Relaxed structures: ScOBr on CdPSe3

In the stack, the two sheets are strained by up to about 3% to share a cell.

The stack (Br32Cd12O32P12Sc32Se36), relaxed in r2SCAN+rVV10:
156
Lattice="13.1551 0 0 3.4848 16.9356 0 0 0 26.8998" pbc="T T F"
Se 5.586 1.939 7.007
Se 12.164 1.939 7.007
Se 2.141 3.793 7.005
Se 8.719 3.793 7.005
Se 5.555 5.559 7
Se 12.131 5.558 7.001
Se 2.363 7.585 7.006
Se 8.94 7.584 7.006
Se 5.496 9.441 7.002
Se 12.072 9.438 7.005
Se 2.331 11.206 7.002
Se 8.909 11.207 6.999
Se 5.716 13.231 7.003
Se 12.293 13.23 7.005
Se 8.85 15.087 7.005
Se 15.426 15.086 7.006
Se 5.684 16.851 7.003
Se 12.261 16.85 7.003
P 6.623 3.763 7.645
P 13.201 3.762 7.646
P 3.4 9.409 7.643
P 9.975 9.409 7.643
P 6.752 15.053 7.644
P 13.329 15.052 7.645
Cd 3.309 1.879 8.717
Cd 9.886 1.879 8.717
Cd 6.663 7.524 8.713
Cd 13.241 7.523 8.714
Cd 3.44 13.17 8.714
Cd 10.017 13.171 8.713
Cd 0.001 0.002 8.832
Cd 6.579 0.002 8.833
Cd 3.358 5.647 8.83
Cd 9.935 5.647 8.832
Cd 6.707 11.292 8.829
Cd 13.285 11.293 8.829
P 6.62 3.766 9.902
P 13.197 3.764 9.905
P 3.4 9.411 9.898
P 9.972 9.412 9.896
P 6.751 15.053 9.902
P 13.327 15.053 9.905
Se 7.686 1.967 10.55
Se 4.523 3.739 10.543
Se 7.664 5.588 10.538
Se 14.232 5.595 10.535
Se 4.475 7.612 10.533
Se 11.04 7.617 10.547
Se 7.873 9.384 10.532
Se 14.461 9.373 10.535
Se 4.428 11.235 10.542
Se 11.014 11.231 10.529
Se 7.817 13.248 10.529
Se 14.394 13.254 10.549
Se 4.651 15.014 10.535
Se 11.228 15.021 10.548
Se 14.362 16.877 10.548
Se 1.114 1.967 10.554
Se 11.103 3.734 10.554
Se 7.785 16.875 10.554
Br 6.887 0.169 14.074
Br 12.039 1.231 14.076
Br 4.032 2.28 14.078
Br 9.184 3.347 14.074
Br 1.182 4.398 14.085
Br 6.324 5.461 14.08
Br 11.486 6.513 14.082
Br 3.469 7.58 14.086
Br 8.637 8.633 14.085
Br 13.771 9.699 14.09
Br 5.783 10.751 14.077
Br 10.927 11.821 14.092
Br 2.928 12.873 14.075
Br 8.077 13.938 14.093
Br 13.226 14.989 14.076
Br 5.225 16.055 14.084
Sc 0.311 0.17 16.057
Sc 5.46 1.228 16.055
Sc 10.612 2.288 16.055
Sc 2.607 3.345 16.058
Sc 7.759 4.402 16.056
Sc 12.909 5.462 16.058
Sc 4.905 6.521 16.058
Sc 10.057 7.579 16.059
Sc 2.052 8.637 16.06
Sc 7.204 9.697 16.058
Sc 12.354 10.756 16.061
Sc 4.35 11.814 16.056
Sc 9.502 12.871 16.061
Sc 14.651 13.931 16.055
Sc 6.648 14.991 16.06
Sc 11.798 16.048 16.056
O 9.464 0.7 16.721
O 1.458 1.758 16.722
O 6.611 2.815 16.722
O 11.76 3.875 16.722
O 3.757 4.934 16.721
O 8.906 5.991 16.721
O 14.059 7.05 16.722
O 6.055 8.109 16.721
O 11.206 9.167 16.722
O 3.201 10.226 16.721
O 8.353 11.283 16.722
O 13.503 12.344 16.721
O 5.499 13.401 16.721
O 10.649 14.46 16.722
O 15.801 15.518 16.721
O 7.797 16.577 16.723
O 6.888 0.169 17.265
O 12.038 1.229 17.265
O 4.035 2.288 17.265
O 9.186 3.345 17.265
O 1.181 4.403 17.268
O 6.332 5.462 17.265
O 11.483 6.521 17.266
O 3.479 7.58 17.269
O 8.631 8.637 17.268
O 13.782 9.697 17.269
O 5.777 10.756 17.264
O 10.928 11.813 17.271
O 2.923 12.871 17.265
O 8.073 13.93 17.268
O 13.225 14.989 17.264
O 5.221 16.048 17.268
Sc 2.885 0.701 17.931
Sc 8.038 1.756 17.931
Sc 13.186 2.816 17.931
Sc 5.184 3.875 17.931
Sc 10.334 4.934 17.931
Sc 2.331 5.99 17.931
Sc 7.48 7.05 17.931
Sc 12.633 8.109 17.931
Sc 4.627 9.169 17.931
Sc 9.78 10.224 17.932
Sc 14.929 11.284 17.931
Sc 6.927 12.343 17.931
Sc 12.076 13.402 17.931
Sc 4.073 14.458 17.931
Sc 9.222 15.518 17.931
Sc 14.376 16.577 17.93
Br 9.463 0.698 19.906
Br 1.459 1.759 19.906
Br 6.61 2.816 19.906
Br 11.761 3.874 19.905
Br 3.757 4.933 19.905
Br 8.908 5.993 19.906
Br 14.059 7.051 19.905
Br 6.054 8.107 19.905
Br 11.205 9.166 19.906
Br 3.201 10.227 19.905
Br 8.352 11.284 19.906
Br 13.504 12.341 19.905
Br 5.5 13.401 19.905
Br 10.651 14.461 19.906
Br 15.801 15.518 19.905
Br 7.797 16.575 19.905
